Relaxed structures from a DFT study of these cases:
- a Si dangling bond (backed by three Si) with added H near the interface of HfO2/SiO2 on Si(001) (model 2)
- a Si dangling bond (backed by three Si) near the interface of HfO2/SiO2 on Si(001) (model 2)

They can include metastable forms and reference structures, such as a clean host or a free molecule. Learned potentials proposed many of the starting structures, and made any amorphous part.

A periodic cell (H5Hf33O130Si122, charge -1), relaxed in r2SCAN:
290
Lattice="10.8885 0 0 0 10.8885 0 -0.2638 -0.329 39.0348" pbc="T T T"
O 7.935 7.996 0.167
O 2.733 8.063 0.222
O 2.65 2.579 0.327
Si 7.342 1.632 0.63
Si 1.64 6.893 0.585
Si 9.011 9.179 0.55
Si 1.564 1.428 0.735
Si 8.961 3.441 0.71
Si 6.832 6.887 0.671
Si 3.835 9.184 0.723
Si 3.732 3.712 0.788
Si 10.765 8.023 1.723
Si 5.45 2.522 1.843
Si 8.019 5.244 1.897
Si 10.758 2.535 1.953
Si 2.667 10.725 2.023
Si 8.081 10.762 2.032
Si 2.607 5.314 2.058
Si 5.355 8.033 2.071
Si 9.448 6.644 3.196
Si 1.21 9.34 3.244
Si 4.082 1.203 3.307
Si 1.195 3.945 3.339
Si 6.683 3.919 3.304
Si 9.511 1.146 3.384
Si 4.014 6.626 3.397
Si 6.689 9.433 3.392
Si 2.651 2.575 4.633
Si 8.087 2.562 4.645
Si 2.587 8.008 4.647
Si 8.1 8.006 4.628
Si 5.366 5.252 4.719
Si 10.749 5.317 4.679
Si 10.829 10.662 4.717
Si 5.339 10.755 4.764
Si 1.31 1.189 6.011
Si 9.414 3.927 6.04
Si 1.255 6.653 6.038
Si 6.735 6.651 6.023
Si 3.925 9.369 6.044
Si 6.725 1.252 6.055
Si 3.979 3.917 6.061
Si 9.427 9.34 6.063
Si 5.293 7.972 7.344
Si 5.357 2.576 7.423
Si 10.824 2.558 7.356
Si 2.612 5.289 7.399
Si 8.065 5.291 7.401
Si 10.796 7.994 7.414
Si 2.623 10.741 7.423
Si 8.093 10.779 7.371
H 7.924 8.161 7.63
Si 6.891 9.163 8.568
Si 9.454 1.224 8.742
Si 4.038 1.165 8.765
Si 1.276 3.907 8.75
Si 6.727 3.94 8.787
Si 3.97 6.646 8.773
Si 9.418 6.647 8.755
Si 1.265 9.356 8.774
Si 5.434 10.617 9.994
Si 2.671 2.552 10.072
Si 8.126 2.589 10.135
Si 5.352 5.298 10.14
Si 10.78 5.256 10.09
Si 10.749 10.691 10.109
Si 2.636 8.02 10.16
Si 8.096 7.962 10.177
Si 6.739 1.141 11.357
Si 1.269 1.184 11.366
Si 4.015 3.895 11.481
Si 1.225 6.619 11.454
Si 6.727 6.634 11.532
Si 9.406 9.338 11.541
Si 4.048 9.402 11.478
Si 9.477 3.947 11.558
Si 5.45 2.481 12.749
Si 0.021 2.519 12.808
Si 2.603 5.273 12.788
Si 2.598 10.767 12.758
Si 8.029 10.754 12.838
Si 8.05 5.284 12.941
Si 10.756 7.942 12.877
Si 5.411 8.048 12.872
Si 9.492 1.184 14.119
Si 3.969 1.253 14.096
Si 4.003 6.63 14.097
Si 1.272 9.365 14.109
Si 6.723 3.799 14.244
Si 1.365 3.856 14.234
Si 6.667 9.489 14.326
Si 9.345 6.69 14.371
Si 4.959 4.897 15.318
Si 3.385 3.121 15.425
Si 10.533 4.927 15.393
Si 2.819 8.176 15.376
Si 10.649 10.539 15.445
Si 8.378 2.658 15.544
Si 4.879 10.545 15.55
Si 8.281 8.468 15.7
O 9.422 3.855 15.937
O 3.883 9.295 15.938
O 9.527 9.478 16.048
H 0.408 0.293 16.625
H 5.251 5.237 16.744
O 0.434 5.34 16.745
O 2.107 7.466 16.667
O 5.059 0.402 17.012
O 8.05 1.885 16.954
O 3.788 2.719 17.009
O 7.563 8.322 17.2
Si 1.186 6.485 17.529
Si 4.646 1.693 17.912
O 0.024 7.381 18.213
Si 7.6 1.462 18.447
O 7.567 10.712 18.544
O 6.08 2.072 18.624
O 2.112 5.648 18.579
Si 7.579 9.1 18.621
O 3.887 7.452 19.125
O 3.59 1.502 19.168
O 4.183 9.974 19.45
O 6.337 8.527 19.537
O 8.887 8.601 19.461
O 8.639 2.039 19.566
Si 10.352 7.914 19.611
Si 3.062 6.2 19.74
Si 4.767 8.552 19.915
Si 3.64 0.349 20.264
O 4.164 5.173 20.286
O 0.576 8.791 20.326
O 10.474 3.808 20.599
O 9.98 6.602 20.567
Si 9.645 2.401 20.813
O 6.776 5.812 20.783
O 2.229 -0.107 20.979
O 10.727 1.153 21.003
O 2.023 6.588 20.958
Si 5.414 5.125 21.307
O 4.573 0.712 21.522
O 4.275 8.38 21.475
O 5.576 3.575 21.699
Hf 8.264 6.735 21.681
O 6.988 10.494 21.739
Hf 0.249 5.264 21.831
Hf 1.955 8.533 21.752
Si 1.011 0.562 21.937
O 8.786 2.452 22.203
O 9.123 8.665 22.25
Si 5.699 0.248 22.538
O 6.838 7.983 22.659
Si 7.721 9.383 22.681
O 0.675 10.042 22.723
O 9.185 5.472 22.806
O 5.083 5.773 22.822
O 1.649 1.618 22.936
O 0.572 7.386 23.008
O -0.003 3.765 23.106
O 2.054 5.045 23.155
O 6.099 1.517 23.481
Hf 5.408 3.545 23.636
Hf 4.929 7.737 23.636
O 2.927 8.224 23.565
O 5.408 10.014 23.71
Hf 9.117 3.347 23.934
Hf 1.628 3.219 24.142
Hf 10.371 8.89 24.062
O 8.161 10.089 24.073
O 3.689 2.795 24.326
O 7.202 4.008 24.293
Hf 1.962 6.586 24.494
O 8.954 7.753 25.013
Hf 6.699 0.384 25.238
O -0.118 2.431 25.226
O 3.826 6.548 25.19
O 8.273 1.875 25.282
O 6.156 7.514 25.303
O 0.658 5.249 25.381
O 0.091 10.282 25.444
O 0.663 7.854 25.652
O 5.218 4.348 25.88
O 9.106 4.5 25.935
Hf 9.974 6.359 26.145
O 5.842 1.932 26.174
O 2.06 3.357 26.162
Hf 9.814 0.85 26.298
Hf 3.92 2.688 26.436
Hf 7.179 3.595 26.408
Hf 7.487 8.556 26.488
O 5.726 10.016 26.457
O 8.225 10.483 26.554
Hf 5.171 6.267 26.762
Hf 0.235 3.726 27.039
O 3.311 0.891 27.199
Hf 1.226 9.466 27.175
O 3.101 8.729 27.292
O 6.858 5.232 27.537
O 8.951 7.547 27.514
O 9.731 2.345 27.693
O 0.056 0.067 27.902
O -0.154 5.572 27.889
O 6.237 7.758 27.874
Hf 4.519 10.075 28.148
O 3.819 6.114 28.24
O 7.252 2.795 28.313
O 3.855 3.385 28.343
O 1.118 2.704 28.533
O 0.753 8.071 28.514
O 6.461 10.073 29.104
Hf 2.831 1.723 29.158
Hf 2.728 7.617 29.244
O 2.361 10.234 29.186
Hf 9.925 7.134 29.316
O 4.642 0.836 29.376
Hf 10.482 1.385 29.457
Hf 7.168 4.489 29.531
O 8.608 0.724 29.618
Hf 6.614 1.264 29.565
O 4.417 8.572 29.671
O 8.876 5.443 29.754
Hf 6.369 8.082 29.932
Hf 4.103 4.664 30.005
O 5.899 5.99 29.996
O 8.51 8.383 30.113
O 5.668 3.165 30.267
O 1.426 1.243 30.524
O 2.687 5.958 30.501
O 2.904 3.171 30.826
O 10.488 10.421 30.793
O -0.163 6.451 31.016
O 10.461 2.845 31.051
O 1.865 8.212 31.051
Hf 1.622 10.182 31.187
Hf 8.509 10.289 31.244
O 7.849 3.807 31.377
O 7.032 1.099 31.502
Hf 9.696 4.723 31.579
O 6.743 9.217 31.679
Hf 1.36 2.706 32.036
O 3.376 10.412 32.044
O 4.932 4.696 32.141
Hf 1.56 6.529 32.247
Hf 6.156 2.854 32.327
O 0.809 4.584 32.477
O 5.422 7.385 32.538
O 1.111 0.711 32.916
O 4.737 1.581 32.918
Si 4.761 5.989 33.136
Si 6.179 8.714 33.125
O 8.848 10.335 33.212
Si 4.189 0.122 33.295
O 9.003 5.402 33.278
O 3.202 6.266 33.34
O 0.593 7.618 33.578
O 5.262 9.877 33.767
O 7.408 8.413 34.144
O 6.596 3.341 34.175
Si 1.655 0.91 34.432
O 1.58 2.61 34.368
O 5.633 5.775 34.466
O 3.144 0.336 34.556
Si 8.547 9.529 34.59
Si 9.249 5.16 34.847
O 10.192 3.824 34.979
Si 0.052 7.656 35.088
Si 6.411 4.558 35.202
O 9.92 8.912 35.208
Si 0.8 3.573 35.52
O 10.052 6.374 35.511
O 0.746 0.395 35.643
O 1.634 4.911 35.736
O 7.887 5.003 35.689
O 7.889 10.386 35.81
O 1.349 7.553 36.089
O 5.487 4.263 36.486
Si 1.938 6.173 36.74
O 0.727 2.668 36.851
O 3.556 6.18 36.905
Si 0.216 1.13 37.006
O 9.505 1.085 37.067
Si 8.335 -0.023 37.293
Si 4.684 5.185 37.546
O 7.106 0.678 38.1
O 1.147 5.88 38.134
O 8.985 9.645 38.159
O 0.837 0.457 38.322
H 9.072 3.495 38.356
O 3.919 4.111 38.45
O 5.758 6.059 38.373
H 4.203 9.443 38.546

A periodic cell (H5Hf33O130Si122, charge -1), relaxed in r2SCAN:
290
Lattice="10.8885 0 0 0 10.8885 0 -0.2638 -0.329 39.0348" pbc="T T T"
O 7.947 7.979 0.172
O 2.738 8.054 0.218
O 2.659 2.569 0.329
Si 9.018 9.168 0.549
Si 7.347 1.621 0.631
Si 1.648 6.884 0.584
Si 1.574 1.415 0.736
Si 8.967 3.426 0.705
Si 6.841 6.872 0.674
Si 3.843 9.174 0.716
Si 3.742 3.701 0.792
Si 10.774 8.014 1.72
Si 5.458 2.515 1.853
Si 10.765 2.525 1.948
Si 8.024 5.22 1.897
Si 2.684 10.716 2.023
Si 8.087 10.752 2.029
Si 2.616 5.305 2.057
Si 5.361 8.025 2.067
Si 9.461 6.618 3.178
Si 1.228 9.329 3.241
Si 4.1 1.187 3.317
Si 1.203 3.934 3.335
Si 6.699 3.9 3.325
Si 9.505 1.15 3.381
Si 4.02 6.621 3.396
Si 6.684 9.434 3.386
Si 2.66 2.564 4.628
Si 8.106 7.989 4.585
Si 8.07 2.519 4.682
Si 5.363 5.241 4.722
Si 10.763 5.311 4.672
Si 2.598 7.998 4.655
Si 10.842 10.67 4.691
Si 5.378 10.77 4.784
Si 1.312 1.185 6.011
Si 9.415 3.925 6.017
Si 1.261 6.642 6.044
Si 6.744 6.646 6.007
Si 9.459 9.305 5.988
Si 3.958 9.365 6.029
Si 3.993 3.894 6.066
Si 6.817 1.143 6.151
Si 10.821 2.574 7.348
Si 5.398 2.545 7.396
Si 2.628 5.281 7.388
Si 8.074 5.284 7.393
Si 5.33 7.986 7.361
Si 10.788 8.003 7.411
Si 2.633 10.724 7.412
Si 8.251 10.548 7.564
H 9.283 9.541 8.531
Si 4.007 1.206 8.739
Si 1.27 3.924 8.742
Si 9.465 1.268 8.759
Si 6.709 3.952 8.775
Si 3.982 6.643 8.763
Si 9.428 6.639 8.753
Si 6.657 9.323 8.761
Si 1.258 9.364 8.765
Si 2.647 2.565 10.08
Si 8.122 2.628 10.121
Si 5.345 5.301 10.137
Si 10.771 5.266 10.1
Si 2.634 8.023 10.135
Si 8.068 7.998 10.102
Si 5.332 10.714 10.091
Si 10.734 10.695 10.083
Si 1.252 1.177 11.364
Si 6.756 1.184 11.379
Si 1.219 6.637 11.45
Si 4.002 3.907 11.476
Si 6.736 6.648 11.5
Si 9.387 9.348 11.503
Si 4.007 9.387 11.514
Si 9.467 3.962 11.568
Si 2.578 -0.103 12.775
Si 0.018 2.529 12.805
Si 5.435 2.506 12.758
Si 2.592 5.285 12.784
Si 8.03 10.752 12.837
Si 8.04 5.304 12.939
Si 5.418 8.044 12.867
Si 10.73 7.96 12.861
Si 9.486 1.196 14.116
Si 3.965 1.264 14.103
Si 3.998 6.638 14.092
Si 1.25 9.371 14.107
Si 6.716 3.82 14.247
Si 1.357 3.868 14.235
Si 6.659 9.495 14.324
Si 9.339 6.703 14.37
Si 4.947 4.91 15.324
Si 3.377 3.131 15.431
Si 10.525 4.938 15.393
Si 2.807 8.182 15.367
Si 10.639 10.553 15.448
Si 8.368 2.667 15.541
Si 4.87 10.552 15.551
Si 8.275 8.479 15.699
O 9.415 3.863 15.932
O 3.865 9.307 15.93
O 9.515 9.494 16.05
H 0.401 0.304 16.629
H 5.243 5.258 16.746
O 2.105 7.462 16.657
O 0.417 5.347 16.752
O 5.051 0.404 17.015
O 8.042 1.894 16.952
O 3.784 2.725 17.013
O 7.556 8.33 17.198
Si 1.182 6.491 17.528
Si 4.641 1.697 17.914
O 0.028 7.397 18.212
Si 7.597 1.469 18.445
O 7.564 10.719 18.541
O 6.075 2.077 18.624
O 2.109 5.654 18.576
Si 7.576 9.107 18.621
O 3.888 7.455 19.123
O 3.586 1.505 19.171
O 6.335 8.533 19.538
O 8.885 8.608 19.458
O 4.178 9.977 19.45
O 8.637 2.046 19.563
Si 10.35 7.922 19.611
Si 3.059 6.204 19.738
Si 4.765 8.556 19.915
Si 3.637 0.352 20.266
O 4.159 5.175 20.286
O 0.572 8.798 20.33
O 10.473 3.811 20.599
O 9.978 6.606 20.562
Si 9.643 2.405 20.812
O 6.771 5.815 20.781
O 2.226 -0.103 20.981
O 10.725 1.156 21.001
O 2.02 6.593 20.956
Si 5.411 5.128 21.306
O 4.572 0.713 21.523
O 4.273 8.383 21.475
O 5.573 3.578 21.698
Hf 8.262 6.738 21.678
O 6.987 10.496 21.737
Hf 0.246 5.269 21.83
Hf 1.953 8.537 21.755
Si 1.007 0.566 21.937
O 8.785 2.455 22.202
O 9.122 8.665 22.247
Si 5.7 0.25 22.538
O 6.837 7.985 22.659
Si 7.721 9.385 22.679
O 0.671 10.047 22.725
O 9.182 5.476 22.803
O 5.082 5.775 22.822
O 1.644 1.623 22.934
O 0.571 7.39 23.008
O -0.006 3.77 23.107
O 2.052 5.049 23.153
O 6.099 1.519 23.479
Hf 5.406 3.546 23.636
Hf 4.929 7.738 23.637
O 2.927 8.227 23.566
O 5.41 10.016 23.71
Hf 9.116 3.349 23.934
Hf 1.627 3.224 24.142
Hf 10.367 8.893 24.063
O 8.166 10.093 24.069
O 3.687 2.796 24.325
O 7.201 4.01 24.291
Hf 1.961 6.589 24.494
O 8.952 7.755 25.015
Hf 6.7 0.384 25.238
O -0.119 2.433 25.226
O 3.826 6.549 25.189
O 8.273 1.876 25.282
O 6.155 7.516 25.304
O 0.658 5.25 25.381
O 0.092 10.284 25.444
O 0.661 7.856 25.652
O 5.217 4.347 25.878
O 9.104 4.502 25.934
Hf 9.973 6.361 26.146
O 5.841 1.932 26.172
O 2.06 3.359 26.161
Hf 9.814 0.851 26.297
Hf 3.919 2.686 26.435
Hf 7.178 3.595 26.407
Hf 7.484 8.556 26.492
O 5.727 10.017 26.457
O 8.225 10.482 26.552
Hf 5.17 6.266 26.761
Hf 0.236 3.727 27.04
O 3.309 0.889 27.196
Hf 1.227 9.467 27.176
O 3.101 8.727 27.291
O 6.856 5.232 27.536
O 8.95 7.546 27.515
O 9.732 2.345 27.693
O 0.056 0.068 27.902
O -0.154 5.572 27.889
O 6.233 7.757 27.876
Hf 4.519 10.072 28.149
O 3.818 6.111 28.239
O 7.252 2.794 28.311
O 3.855 3.383 28.342
O 1.119 2.703 28.533
O 0.752 8.071 28.514
O 6.461 10.07 29.104
Hf 2.831 1.72 29.157
Hf 2.728 7.614 29.244
O 2.362 10.234 29.185
Hf 9.925 7.134 29.317
O 4.643 0.834 29.373
Hf 10.482 1.384 29.457
Hf 7.169 4.487 29.531
O 8.609 0.721 29.615
Hf 6.615 1.262 29.564
O 4.416 8.57 29.672
O 8.876 5.442 29.753
Hf 6.367 8.079 29.936
Hf 4.104 4.66 30.005
O 5.899 5.987 29.996
O 8.509 8.381 30.114
O 5.669 3.161 30.266
O 1.426 1.241 30.524
O 2.688 5.956 30.5
O 2.905 3.167 30.826
O 10.489 10.419 30.791
O -0.162 6.449 31.016
O 10.461 2.842 31.052
O 1.865 8.21 31.05
Hf 1.622 10.18 31.187
Hf 8.51 10.287 31.243
O 7.85 3.805 31.375
O 7.034 1.097 31.5
Hf 9.698 4.721 31.579
O 6.743 9.217 31.679
Hf 1.361 2.703 32.036
O 3.378 10.41 32.042
O 4.933 4.692 32.139
Hf 1.562 6.526 32.247
Hf 6.158 2.85 32.327
O 0.811 4.581 32.476
O 5.428 7.381 32.533
O 1.112 0.706 32.915
O 4.74 1.576 32.919
Si 4.764 5.986 33.134
Si 6.182 8.71 33.125
O 8.852 10.33 33.211
Si 4.19 0.117 33.294
O 9.006 5.398 33.278
O 3.206 6.265 33.337
O 0.598 7.614 33.58
O 5.261 9.87 33.767
O 7.411 8.41 34.142
O 6.601 3.338 34.172
Si 1.656 0.904 34.431
O 1.58 2.604 34.366
O 5.636 5.772 34.464
O 3.145 0.332 34.554
Si 8.551 9.525 34.589
Si 9.252 5.155 34.848
O 10.194 3.818 34.98
Si 0.057 7.65 35.09
Si 6.414 4.554 35.2
O 9.923 8.906 35.207
Si 0.802 3.567 35.52
O 10.056 6.368 35.512
O 0.746 0.389 35.641
O 1.637 4.904 35.735
O 7.889 5 35.688
O 7.894 10.382 35.808
O 1.353 7.545 36.091
O 5.49 4.256 36.483
Si 1.943 6.164 36.741
O 0.73 2.66 36.85
O 3.56 6.17 36.909
Si 0.221 1.122 37.007
O 9.51 1.075 37.074
Si 8.338 -0.032 37.294
Si 4.69 5.175 37.548
O 7.107 0.668 38.099
O 1.151 5.869 38.135
O 8.986 9.633 38.156
O 0.848 0.448 38.319
H 9.071 3.483 38.349
O 5.767 6.048 38.373
O 3.931 4.098 38.452
H 4.211 9.43 38.538

A periodic cell (H5Hf33O130Si122, charge -1), relaxed in r2SCAN:
290
Lattice="10.8885 0 0 0 10.8885 0 -0.2638 -0.329 39.0348" pbc="T T T"
O 7.96 7.977 0.172
O 2.793 8.057 0.206
O 2.656 2.578 0.334
Si 9.037 9.161 0.549
Si 7.354 1.601 0.629
Si 1.692 6.898 0.577
Si 1.577 1.419 0.743
Si 8.975 3.413 0.712
Si 6.853 6.87 0.673
Si 3.869 9.188 0.741
Si 3.75 3.702 0.788
Si 10.81 8.014 1.701
Si 5.463 2.491 1.827
Si 8.039 5.222 1.89
Si 10.774 2.523 1.965
Si 2.675 10.715 2.039
Si 8.104 10.74 2.037
Si 2.637 5.31 2.063
Si 5.383 8.022 2.081
Si 9.507 6.621 3.15
Si 4.097 1.194 3.312
Si 1.222 3.938 3.342
Si 6.698 3.884 3.286
Si 1.215 9.331 3.26
Si 9.521 1.134 3.394
Si 4.035 6.63 3.41
Si 6.71 9.416 3.405
Si 2.669 2.575 4.634
Si 8.193 7.991 4.56
Si 8.096 2.546 4.653
Si 5.369 5.192 4.678
Si 10.766 5.305 4.672
Si 2.6 8.002 4.657
Si 10.842 10.673 4.732
Si 5.354 10.744 4.76
Si 6.999 6.41 5.798
Si 1.308 1.213 6.028
Si 9.438 3.91 6.03
Si 1.255 6.652 6.036
Si 3.882 9.43 6.036
Si 6.733 1.226 6.064
Si 3.986 3.917 6.075
Si 9.442 9.334 6.061
H 6.029 7.356 6.685
Si 5.366 2.575 7.424
Si 10.815 2.555 7.353
Si 8.128 5.235 7.414
Si 2.61 5.295 7.396
Si 10.8 7.996 7.421
Si 8.068 10.718 7.393
Si 2.601 10.759 7.43
Si 5.033 8.275 7.647
Si 9.436 1.21 8.737
Si 1.252 3.931 8.749
Si 4.001 1.204 8.762
Si 6.711 3.958 8.788
Si 3.897 6.649 8.842
Si 9.426 6.646 8.768
Si 1.257 9.372 8.786
Si 6.695 9.414 8.803
Si 2.644 2.589 10.078
Si 8.119 2.608 10.117
Si 5.331 5.306 10.135
Si 10.767 5.279 10.116
Si 8.055 8.001 10.106
Si 5.341 10.748 10.137
Si 10.733 10.707 10.107
Si 2.593 8.035 10.191
Si 1.242 1.213 11.366
Si 6.732 1.233 11.42
Si 3.979 3.934 11.49
Si 1.177 6.661 11.494
Si 6.704 6.667 11.499
Si 3.992 9.409 11.53
Si 9.36 9.367 11.514
Si 9.445 3.97 11.56
Si 2.557 -0.083 12.778
Si -0.006 2.549 12.806
Si 5.408 2.555 12.781
Si 2.57 5.305 12.793
Si 8.006 10.777 12.843
Si 8.02 5.321 12.928
Si 10.683 7.979 12.883
Si 5.395 8.069 12.875
Si 9.469 1.21 14.12
Si 3.942 1.29 14.107
Si 3.98 6.657 14.095
Si 1.224 9.39 14.109
Si 1.345 3.881 14.235
Si 6.694 3.857 14.265
Si 6.642 9.513 14.328
Si 9.304 6.716 14.381
Si 4.925 4.94 15.343
Si 3.361 3.155 15.443
Si 10.508 4.952 15.389
Si 2.791 8.204 15.363
Si 8.351 2.686 15.541
Si 4.852 10.572 15.547
Si 10.616 10.567 15.457
Si 8.254 8.49 15.703
O 9.4 3.878 15.937
O 3.842 9.332 15.932
O 9.495 9.505 16.058
H 0.374 0.318 16.639
O 0.409 5.362 16.743
O 2.092 7.481 16.654
H 5.215 5.309 16.761
O 8.024 1.907 16.95
O 5.042 0.423 17.011
O 3.777 2.745 17.023
O 7.536 8.339 17.202
Si 1.176 6.502 17.521
Si 4.633 1.71 17.917
O 0.022 7.403 18.213
Si 7.586 1.478 18.445
O 7.553 10.728 18.542
O 6.067 2.086 18.632
O 2.106 5.661 18.565
Si 7.568 9.116 18.623
O 3.888 7.455 19.121
O 3.578 1.508 19.173
O 4.174 9.979 19.446
O 6.333 8.539 19.547
O 8.882 8.619 19.454
O 8.634 2.05 19.559
Si 10.344 7.927 19.61
Si 3.055 6.205 19.731
Si 4.761 8.558 19.914
Si 3.634 0.352 20.264
O 4.153 5.174 20.281
O 0.567 8.8 20.331
O 10.471 3.812 20.595
O 9.971 6.609 20.56
Si 9.641 2.405 20.807
O 6.766 5.813 20.774
O 2.016 6.593 20.949
O 2.225 -0.106 20.982
O 10.723 1.156 20.997
Si 5.405 5.126 21.3
O 4.571 0.713 21.52
O 4.265 8.385 21.473
O 5.569 3.577 21.693
Hf 8.256 6.735 21.674
O 6.987 10.497 21.738
Hf 0.243 5.269 21.826
Hf 1.951 8.536 21.75
Si 1.004 0.564 21.935
O 8.784 2.453 22.198
O 9.118 8.663 22.246
Si 5.697 0.249 22.536
O 6.833 7.984 22.654
Si 7.718 9.383 22.677
O 0.668 10.045 22.723
O 9.177 5.473 22.798
O 5.078 5.774 22.816
O 1.641 1.622 22.932
O 0.568 7.386 23.005
O -0.008 3.771 23.104
O 2.051 5.047 23.147
O 6.096 1.518 23.479
Hf 5.404 3.546 23.631
Hf 4.925 7.737 23.633
O 2.923 8.225 23.564
O 5.406 10.014 23.708
Hf 9.115 3.345 23.93
Hf 1.625 3.223 24.139
Hf 10.367 8.888 24.057
O 8.16 10.085 24.071
O 3.686 2.795 24.321
O 7.2 4.006 24.288
Hf 1.961 6.585 24.489
O 8.952 7.748 25.01
Hf 6.698 0.382 25.236
O -0.119 2.429 25.222
O 3.826 6.546 25.185
O 8.273 1.871 25.279
O 6.155 7.512 25.298
O 0.66 5.245 25.377
O 0.09 10.277 25.44
O 0.662 7.851 25.649
O 5.217 4.343 25.874
O 9.105 4.496 25.931
Hf 9.975 6.354 26.141
O 5.841 1.927 26.174
O 2.06 3.353 26.159
Hf 9.815 0.846 26.294
Hf 3.919 2.683 26.431
Hf 7.178 3.59 26.403
Hf 7.489 8.552 26.483
O 5.728 10.012 26.453
O 8.226 10.479 26.552
Hf 5.172 6.263 26.756
Hf 0.237 3.72 27.038
O 3.311 0.886 27.195
Hf 1.228 9.459 27.169
O 3.103 8.724 27.287
O 6.857 5.227 27.533
O 8.954 7.542 27.51
O 9.736 2.339 27.692
O 0.06 0.061 27.898
O -0.152 5.567 27.885
O 6.24 7.752 27.868
Hf 4.521 10.069 28.145
O 3.822 6.108 28.234
O 7.258 2.789 28.309
O 3.858 3.379 28.339
O 1.122 2.697 28.531
O 0.757 8.065 28.51
O 6.465 10.066 29.1
Hf 2.835 1.716 29.155
Hf 2.733 7.611 29.239
O 2.368 10.229 29.185
Hf 9.93 7.128 29.311
O 4.648 0.831 29.37
Hf 10.488 1.376 29.454
Hf 7.173 4.482 29.527
O 8.614 0.715 29.613
Hf 6.62 1.257 29.56
O 4.422 8.565 29.666
O 8.88 5.438 29.75
Hf 6.374 8.076 29.926
Hf 4.109 4.656 30.001
O 5.903 5.983 29.993
O 8.516 8.377 30.108
O 5.674 3.157 30.263
O 1.432 1.235 30.523
O 2.694 5.951 30.497
O 2.91 3.163 30.824
O 10.495 10.414 30.789
O 10.467 2.835 31.049
O -0.155 6.442 31.009
O 1.871 8.204 31.047
Hf 1.629 10.174 31.186
Hf 8.515 10.281 31.24
O 7.856 3.799 31.372
O 7.038 1.09 31.497
Hf 9.704 4.714 31.574
O 6.751 9.205 31.676
Hf 1.367 2.696 32.035
O 3.385 10.403 32.04
O 4.94 4.686 32.138
Hf 1.568 6.518 32.242
Hf 6.164 2.846 32.324
O 0.816 4.575 32.473
O 5.43 7.375 32.54
O 1.12 0.699 32.916
O 4.745 1.573 32.915
Si 4.768 5.978 33.135
Si 6.189 8.703 33.123
O 8.857 10.323 33.208
Si 4.199 0.112 33.291
O 9.015 5.391 33.275
O 3.209 6.253 33.337
O 0.604 7.611 33.572
O 5.274 9.868 33.763
O 7.419 8.401 34.14
O 6.61 3.33 34.171
Si 1.667 0.898 34.431
O 1.59 2.598 34.367
O 5.639 5.76 34.466
O 3.156 0.325 34.553
Si 8.559 9.516 34.585
Si 9.263 5.151 34.844
O 10.204 3.813 34.978
Si 0.068 7.646 35.083
Si 6.425 4.546 35.2
O 9.934 8.9 35.203
Si 0.812 3.562 35.52
O 10.068 6.363 35.507
O 0.763 0.383 35.647
O 1.648 4.899 35.734
O 7.9 4.996 35.684
O 7.904 10.37 35.808
O 1.367 7.541 36.081
O 5.511 4.25 36.49
Si 1.962 6.163 36.731
O 0.738 2.657 36.851
O 3.58 6.166 36.891
Si 0.233 1.118 37.009
O 9.521 1.067 37.068
Si 8.353 -0.043 37.291
Si 4.701 5.173 37.545
O 7.122 0.652 38.099
O 1.184 5.877 38.133
O 9.005 9.627 38.157
O 0.852 0.449 38.329
H 9.09 3.459 38.357
O 3.933 4.1 38.447
O 5.77 6.05 38.377
H 4.247 9.476 38.583
